Relaxed structures from a DFT study of Pt on Si's site at the Lomer edge dislocation in Si (Fd-3m)

They can include metastable forms and reference structures, such as a clean host or a free molecule. Learned potentials proposed many of the starting structures, and made any amorphous part.

The defect in the dipole's cell (PtSi559, charge -1, net moment 1 μB), relaxed in r2SCAN:
560
Lattice="19.118 -19.3038 -1.9265 19.1181 19.3038 1.9234 0 0 15.3992" pbc="T T T"
Si 29.315 -4.531 -0.177
Si 19.204 -17.244 0.001
Si 21.219 -15.861 0.001
Si 17.394 -15.837 0.003
Si 15.892 -11.682 0
Si 19.628 -11.737 0.001
Si 23.469 -11.728 0.001
Si 12.126 -11.56 0
Si 25.446 -10.363 0
Si 10.194 -10.294 0.001
Si 14.048 -10.295 0.001
Si 17.78 -10.319 0.001
Si 21.55 -10.341 0
Si 8.274 -6.473 0.002
Si 12.114 -6.472 0.001
Si 15.823 -6.31 0.002
Si 19.525 -6.192 0.001
Si 23.393 -6.159 -0.001
Si 27.358 -6.006 -0.027
Si 31.269 -6.009 -0.025
Si 10.194 -5.237 0.002
Si 6.493 -5.022 0.002
Si 13.895 -5.022 0.001
Si 17.572 -4.813 0
Si 21.386 -4.802 -0.002
Si 25.277 -4.725 -0.019
Si 33.349 -4.727 -0.017
Si 9.003 -1.242 0.001
Si 11.384 -1.242 0.002
Si 5.416 -0.761 0.002
Si 14.971 -0.76 0.001
Si 1.549 -0.703 0.002
Si 18.839 -0.703 0.001
Si 22.708 -0.657 -0.001
Si 35.918 -0.657 -0.002
Si 26.633 -0.561 -0.046
Si 31.993 -0.561 -0.044
Si 29.313 -3.078 1.828
Si 18.85 -18.589 1.925
Si 17.582 -14.483 1.927
Si 21.397 -14.491 1.926
Si 19.532 -13.103 1.926
Si 23.396 -13.129 1.926
Si 15.824 -12.995 1.925
Si 10.194 -9.014 1.927
Si 14.048 -9.012 1.927
Si 17.781 -8.983 1.926
Si 21.551 -8.95 1.925
Si 25.451 -8.92 1.92
Si 29.313 -8.908 1.917
Si 8.263 -7.748 1.927
Si 12.125 -7.748 1.926
Si 15.891 -7.623 1.926
Si 19.624 -7.56 1.925
Si 23.466 -7.562 1.922
Si 27.377 -7.462 1.907
Si 10.194 -3.99 1.926
Si 6.584 -3.72 1.927
Si 13.804 -3.72 1.926
Si 17.386 -3.456 1.925
Si 21.213 -3.43 1.923
Si 25.163 -3.336 1.914
Si 33.463 -3.337 1.914
Si 8.505 -2.475 1.926
Si 11.882 -2.476 1.927
Si 4.989 -2.095 1.927
Si 15.399 -2.095 1.925
Si 19.194 -2.049 1.925
Si 23.053 -2.014 1.92
Si 35.571 -2.014 1.92
Si 27.051 -1.878 1.895
Si 31.575 -1.878 1.897
Si 7.941 1.901 1.927
Si 12.447 1.901 1.927
Si 3.942 2.027 1.927
Si 16.446 2.027 1.926
Si 20.303 2.06 1.926
Si 24.096 2.101 1.923
Si 34.53 2.102 1.922
Si 27.623 2.462 1.909
Si 31.003 2.461 1.909
Si 10.194 3.118 1.927
Si 6.046 3.349 1.927
Si 14.341 3.349 1.927
Si 18.287 3.443 1.927
Si 22.114 3.466 1.928
Si 25.703 3.715 1.922
Si 32.922 3.715 1.922
Si 29.313 3.977 1.917
Si 8.258 7.493 1.926
Si 12.131 7.493 1.926
Si 16.038 7.575 1.928
Si 19.879 7.566 1.926
Si 23.614 7.622 1.924
Si 27.381 7.743 1.924
Si 10.194 8.938 1.924
Si 14.06 8.94 1.927
Si 17.956 8.961 1.926
Si 21.726 8.985 1.925
Si 25.458 9.008 1.925
Si 23.684 12.994 1.926
Si 16.115 13.144 1.926
Si 19.981 13.111 1.927
Si 18.12 14.502 1.924
Si 21.933 14.49 1.925
Si 21.216 -15.863 3.85
Si 23.472 -11.723 3.849
Si 25.451 -10.354 3.848
Si 21.551 -10.34 3.85
Si 19.529 -6.191 3.849
Si 23.397 -6.159 3.847
Si 27.352 -6.021 3.837
Si 31.274 -6.022 3.838
Si 17.576 -4.813 3.85
Si 21.393 -4.801 3.848
Si 25.287 -4.728 3.843
Si 33.338 -4.729 3.844
Si 29.313 -4.559 3.804
Si 22.721 -0.664 3.848
Si 35.904 -0.664 3.847
Si 26.666 -0.546 3.839
Si 31.96 -0.546 3.839
Si 20.656 0.715 3.85
Si 24.53 0.768 3.847
Si 34.096 0.769 3.846
Si 28.121 1.245 3.845
Si 30.504 1.245 3.845
Si 25.61 5.018 3.847
Si 33.015 5.018 3.846
Si 29.313 5.226 3.843
Si 23.683 6.308 3.849
Si 27.394 6.466 3.848
Si 31.231 6.466 3.847
Si 14.056 10.382 3.847
Si 16.041 11.741 3.849
Si 12.131 11.84 3.835
Si 18.294 15.874 3.849
Si 20.312 17.255 3.85
Si 19.199 -17.246 3.85
Si 17.389 -15.841 3.85
Si 15.892 -11.683 3.851
Si 19.63 -11.735 3.85
Si 12.124 -11.564 3.851
Si 10.194 -10.296 3.851
Si 14.046 -10.298 3.851
Si 17.78 -10.32 3.851
Si 8.274 -6.472 3.851
Si 12.114 -6.472 3.851
Si 15.825 -6.309 3.851
Si 10.194 -5.237 3.851
Si 6.491 -5.022 3.851
Si 13.897 -5.022 3.851
Si 9.003 -1.241 3.851
Si 11.385 -1.242 3.852
Si 5.412 -0.762 3.852
Si 14.975 -0.761 3.85
Si 1.542 -0.705 3.852
Si 18.847 -0.705 3.85
Si 7.547 0.549 3.851
Si 12.84 0.549 3.851
Si 3.606 0.672 3.852
Si 16.782 0.673 3.85
Si 10.194 4.581 3.852
Si 6.172 4.748 3.852
Si 14.216 4.747 3.852
Si 18.11 4.813 3.852
Si 21.926 4.82 3.852
Si 8.232 6.046 3.851
Si 12.155 6.045 3.852
Si 16.109 6.174 3.853
Si 19.975 6.2 3.852
Si 21.726 10.321 3.851
Si 25.459 10.292 3.851
Si 17.956 10.352 3.852
Si 19.882 11.743 3.851
Si 23.616 11.681 3.851
Si 22.12 15.847 3.85
Si 18.85 -18.59 5.776
Si 17.582 -14.483 5.774
Si 21.398 -14.49 5.774
Si 19.532 -13.104 5.774
Si 23.398 -13.127 5.773
Si 15.823 -12.996 5.776
Si 10.194 -9.014 5.776
Si 14.048 -9.011 5.775
Si 17.782 -8.983 5.775
Si 21.553 -8.948 5.774
Si 25.453 -8.919 5.774
Si 29.312 -8.911 5.774
Si 8.263 -7.748 5.776
Si 12.125 -7.747 5.775
Si 15.892 -7.623 5.775
Si 19.625 -7.559 5.775
Si 23.469 -7.559 5.774
Si 27.38 -7.462 5.774
Si 10.194 -3.99 5.776
Si 6.583 -3.72 5.776
Si 13.805 -3.72 5.776
Si 17.388 -3.457 5.775
Si 21.215 -3.432 5.775
Si 25.164 -3.338 5.774
Si 33.462 -3.338 5.775
Si 29.313 -3.1 5.774
Si 8.505 -2.475 5.776
Si 11.883 -2.476 5.776
Si 4.987 -2.096 5.777
Si 15.4 -2.095 5.775
Si 19.196 -2.049 5.775
Si 23.055 -2.016 5.775
Si 35.569 -2.016 5.774
Si 27.056 -1.886 5.774
Si 31.569 -1.887 5.775
Si 7.94 1.901 5.776
Si 12.447 1.901 5.776
Si 3.94 2.026 5.777
Si 16.448 2.027 5.776
Si 20.307 2.057 5.775
Si 24.105 2.098 5.775
Si 34.52 2.099 5.774
Si 27.624 2.474 5.774
Si 31.001 2.473 5.774
Si 10.194 3.119 5.776
Si 6.045 3.35 5.776
Si 14.342 3.349 5.777
Si 18.29 3.441 5.776
Si 22.118 3.462 5.775
Si 25.703 3.72 5.774
Si 32.922 3.72 5.774
Si 29.313 3.989 5.774
Si 8.259 7.497 5.775
Si 12.13 7.497 5.775
Si 16.034 7.579 5.776
Si 19.878 7.568 5.776
Si 23.615 7.621 5.775
Si 27.383 7.739 5.775
Si 10.194 8.944 5.772
Si 14.056 8.948 5.775
Si 17.955 8.962 5.776
Si 21.726 8.984 5.775
Si 25.46 9.006 5.775
Si 23.682 12.995 5.775
Si 16.11 13.144 5.774
Si 19.976 13.112 5.775
Si 18.114 14.503 5.774
Si 21.93 14.49 5.775
Si 19.204 -17.244 7.699
Si 21.219 -15.861 7.698
Si 17.393 -15.838 7.698
Si 15.892 -11.682 7.701
Si 19.629 -11.737 7.699
Si 23.472 -11.724 7.698
Si 12.126 -11.56 7.701
Si 25.45 -10.355 7.7
Si 10.194 -10.295 7.701
Si 14.048 -10.295 7.7
Si 17.781 -10.319 7.7
Si 21.55 -10.341 7.698
Si 8.274 -6.472 7.701
Si 12.114 -6.472 7.7
Si 15.825 -6.309 7.7
Si 19.529 -6.191 7.7
Si 23.397 -6.159 7.701
Si 27.352 -6.022 7.711
Si 31.274 -6.022 7.712
Si 10.194 -5.237 7.701
Si 6.491 -5.022 7.701
Si 13.897 -5.022 7.7
Si 17.576 -4.814 7.7
Si 21.393 -4.801 7.701
Si 25.287 -4.728 7.705
Si 33.338 -4.729 7.706
Si 29.313 -4.559 7.744
Si 9.003 -1.241 7.7
Si 11.385 -1.242 7.701
Si 5.412 -0.762 7.701
Si 14.975 -0.761 7.7
Si 1.542 -0.706 7.702
Si 18.847 -0.706 7.7
Si 22.721 -0.665 7.701
Si 35.904 -0.664 7.7
Si 26.666 -0.546 7.709
Si 31.96 -0.546 7.71
Si 7.547 0.549 7.701
Si 12.84 0.549 7.7
Si 3.606 0.672 7.701
Si 16.782 0.673 7.7
Si 20.656 0.714 7.7
Si 24.53 0.768 7.703
Si 34.096 0.769 7.702
Si 28.121 1.245 7.703
Si 30.504 1.244 7.704
Si 10.194 4.583 7.7
Si 6.172 4.75 7.7
Si 14.215 4.749 7.701
Si 18.109 4.814 7.7
Si 21.925 4.82 7.699
Si 25.61 5.018 7.702
Si 33.015 5.018 7.702
Si 29.313 5.226 7.706
Si 8.233 6.049 7.7
Si 12.155 6.048 7.701
Si 16.108 6.176 7.701
Si 19.975 6.2 7.699
Si 23.683 6.308 7.7
Si 27.394 6.465 7.701
Si 31.231 6.466 7.701
Si 21.724 10.321 7.7
Si 25.458 10.292 7.699
Si 14.054 10.384 7.701
Si 17.954 10.354 7.701
Si 16.038 11.744 7.701
Si 19.88 11.744 7.7
Si 23.615 11.681 7.699
Si 12.127 11.841 7.701
Si 22.118 15.846 7.7
Si 18.292 15.872 7.701
Si 20.31 17.254 7.7
Si 18.858 -18.587 9.624
Si 17.582 -14.483 9.624
Si 21.397 -14.491 9.623
Si 19.532 -13.103 9.624
Si 23.397 -13.129 9.622
Si 15.824 -12.996 9.626
Si 10.194 -9.014 9.625
Si 14.048 -9.011 9.625
Si 17.781 -8.983 9.624
Si 21.55 -8.951 9.623
Si 25.451 -8.921 9.628
Si 29.312 -8.908 9.631
Si 8.263 -7.748 9.626
Si 12.125 -7.747 9.625
Si 15.891 -7.623 9.625
Si 19.624 -7.56 9.624
Si 23.466 -7.562 9.626
Si 27.376 -7.463 9.64
Si 10.194 -3.99 9.625
Si 6.584 -3.72 9.626
Si 13.804 -3.72 9.625
Si 17.386 -3.456 9.624
Si 21.213 -3.43 9.626
Si 25.163 -3.336 9.634
Si 33.463 -3.337 9.635
Si 8.505 -2.475 9.625
Si 11.882 -2.476 9.626
Si 4.989 -2.096 9.626
Si 15.399 -2.095 9.625
Si 19.194 -2.049 9.625
Si 23.053 -2.014 9.629
Si 35.571 -2.014 9.628
Si 7.941 1.901 9.625
Si 12.446 1.901 9.625
Si 3.942 2.027 9.625
Si 16.446 2.027 9.624
Si 20.303 2.06 9.624
Si 24.095 2.102 9.626
Si 34.53 2.101 9.626
Si 27.622 2.462 9.639
Si 31.003 2.461 9.64
Si 10.193 3.119 9.625
Si 14.341 3.349 9.625
Si 6.047 3.35 9.625
Si 18.287 3.442 9.624
Si 22.113 3.466 9.622
Si 25.703 3.715 9.627
Si 32.922 3.715 9.626
Si 29.313 3.977 9.632
Si 8.259 7.497 9.627
Si 12.129 7.497 9.627
Si 16.034 7.579 9.626
Si 19.878 7.566 9.624
Si 23.614 7.621 9.625
Si 27.381 7.743 9.625
Si 10.194 8.944 9.629
Si 14.056 8.949 9.627
Si 17.956 8.962 9.625
Si 21.726 8.985 9.624
Si 25.458 9.008 9.624
Si 23.682 12.994 9.624
Si 16.11 13.144 9.628
Si 19.976 13.112 9.626
Si 18.113 14.503 9.627
Si 21.93 14.489 9.625
Si 29.313 -3.078 9.72
Si 27.05 -1.878 9.652
Si 31.575 -1.879 9.653
Si 19.204 -17.244 11.55
Si 21.22 -15.861 11.549
Si 17.394 -15.837 11.55
Si 19.629 -11.737 11.549
Si 23.469 -11.728 11.548
Si 25.446 -10.363 11.548
Si 17.781 -10.319 11.55
Si 21.55 -10.341 11.549
Si 12.114 -6.472 11.55
Si 15.823 -6.309 11.55
Si 19.525 -6.192 11.548
Si 23.393 -6.159 11.549
Si 13.895 -5.022 11.55
Si 17.572 -4.813 11.55
Si 9.003 -1.242 11.55
Si 14.971 -0.76 11.549
Si 18.839 -0.704 11.549
Si 12.838 0.55 11.55
Si 16.777 0.674 11.549
Si 20.648 0.717 11.548
Si 24.52 0.772 11.549
Si 34.105 0.772 11.549
Si 10.194 4.581 11.55
Si 6.172 4.748 11.55
Si 18.109 4.813 11.549
Si 21.925 4.82 11.549
Si 16.109 6.174 11.549
Si 19.975 6.2 11.549
Si 23.683 6.308 11.55
Si 27.392 6.468 11.549
Si 31.233 6.468 11.549
Si 21.725 10.321 11.549
Si 25.458 10.292 11.549
Si 19.882 11.743 11.55
Si 23.615 11.681 11.549
Si 22.12 15.847 11.55
Si 15.892 -11.682 11.55
Si 12.126 -11.56 11.55
Si 10.194 -10.294 11.55
Si 14.048 -10.295 11.55
Si 8.274 -6.473 11.55
Si 27.357 -6.008 11.574
Si 31.268 -6.008 11.575
Si 10.194 -5.237 11.55
Si 6.493 -5.022 11.55
Si 21.386 -4.802 11.551
Si 25.276 -4.726 11.566
Si 33.348 -4.727 11.567
Si 11.384 -1.242 11.55
Si 5.416 -0.761 11.55
Si 1.549 -0.703 11.551
Si 22.707 -0.657 11.551
Si 35.917 -0.657 11.55
Si 26.632 -0.56 11.593
Si 31.991 -0.562 11.595
Si 7.549 0.55 11.55
Si 3.61 0.673 11.55
Si 28.117 1.213 11.559
Si 30.507 1.212 11.559
Si 14.216 4.747 11.55
Si 25.609 5.018 11.551
Si 33.015 5.018 11.551
Si 29.313 5.232 11.55
Si 8.232 6.045 11.55
Si 12.155 6.045 11.55
Si 14.056 10.382 11.555
Si 17.956 10.351 11.55
Si 16.041 11.741 11.553
Si 12.13 11.841 11.568
Si 18.294 15.873 11.552
Si 20.312 17.255 11.55
Si 29.312 -4.531 11.725
Si 18.858 -18.587 13.476
Si 17.582 -14.483 13.475
Si 21.397 -14.491 13.474
Si 19.532 -13.103 13.475
Si 23.397 -13.13 13.474
Si 15.824 -12.995 13.475
Si 10.194 -9.013 13.475
Si 14.048 -9.01 13.475
Si 17.781 -8.983 13.475
Si 21.549 -8.95 13.474
Si 25.444 -8.932 13.474
Si 29.312 -8.914 13.474
Si 8.263 -7.747 13.476
Si 12.125 -7.747 13.475
Si 15.891 -7.622 13.475
Si 19.623 -7.559 13.474
Si 23.465 -7.562 13.474
Si 27.363 -7.482 13.474
Si 10.194 -3.991 13.476
Si 6.589 -3.721 13.476
Si 13.799 -3.721 13.475
Si 17.372 -3.457 13.474
Si 21.18 -3.43 13.474
Si 25.097 -3.305 13.473
Si 33.53 -3.307 13.475
Pt 29.313 -2.939 13.474
Si 8.508 -2.475 13.475
Si 11.88 -2.476 13.476
Si 4.997 -2.095 13.476
Si 15.39 -2.094 13.475
Si 19.174 -2.049 13.475
Si 23.008 -2.016 13.474
Si 27.038 -1.977 13.472
Si 31.587 -1.98 13.476
Si 35.617 -2.017 13.474
Si 7.941 1.901 13.475
Si 12.446 1.901 13.475
Si 3.943 2.027 13.476
Si 16.446 2.027 13.475
Si 20.302 2.06 13.474
Si 24.094 2.102 13.474
Si 34.532 2.103 13.473
Si 27.628 2.467 13.474
Si 30.997 2.466 13.474
Si 10.194 3.118 13.475
Si 6.047 3.349 13.475
Si 14.34 3.349 13.475
Si 18.287 3.442 13.475
Si 22.113 3.466 13.475
Si 25.704 3.713 13.474
Si 32.92 3.713 13.474
Si 29.313 3.986 13.474
Si 8.258 7.493 13.475
Si 12.13 7.492 13.476
Si 16.037 7.575 13.475
Si 19.879 7.566 13.475
Si 23.614 7.622 13.474
Si 27.381 7.743 13.474
Si 10.194 8.937 13.478
Si 14.06 8.94 13.475
Si 17.956 8.961 13.476
Si 21.726 8.985 13.475
Si 25.458 9.008 13.474
Si 23.684 12.994 13.474
Si 16.114 13.144 13.476
Si 19.98 13.111 13.474
Si 18.12 14.502 13.477
Si 21.933 14.49 13.475
Si 7.549 0.55 15.401
Si 12.838 0.55 15.401
Si 3.61 0.673 15.402
Si 16.778 0.674 15.4
Si 20.648 0.717 15.401
Si 24.521 0.771 15.399
Si 34.106 0.773 15.399
Si 28.117 1.213 15.389
Si 30.508 1.213 15.389
Si 10.194 4.58 15.4
Si 6.172 4.747 15.4
Si 14.216 4.747 15.401
Si 18.109 4.813 15.4
Si 21.925 4.82 15.4
Si 25.61 5.018 15.397
Si 33.015 5.018 15.397
Si 29.313 5.232 15.398
Si 8.232 6.044 15.4
Si 12.156 6.044 15.401
Si 16.109 6.173 15.401
Si 19.975 6.2 15.401
Si 23.683 6.308 15.399
Si 27.393 6.468 15.399
Si 31.233 6.468 15.398
Si 21.726 10.321 15.4
Si 25.458 10.293 15.399
Si 14.063 10.371 15.401
Si 17.957 10.352 15.401
Si 16.042 11.74 15.401
Si 19.882 11.744 15.4
Si 23.616 11.682 15.399
Si 12.143 11.822 15.401
Si 22.134 15.846 15.4
Si 18.326 15.874 15.4
Si 20.332 17.255 15.4
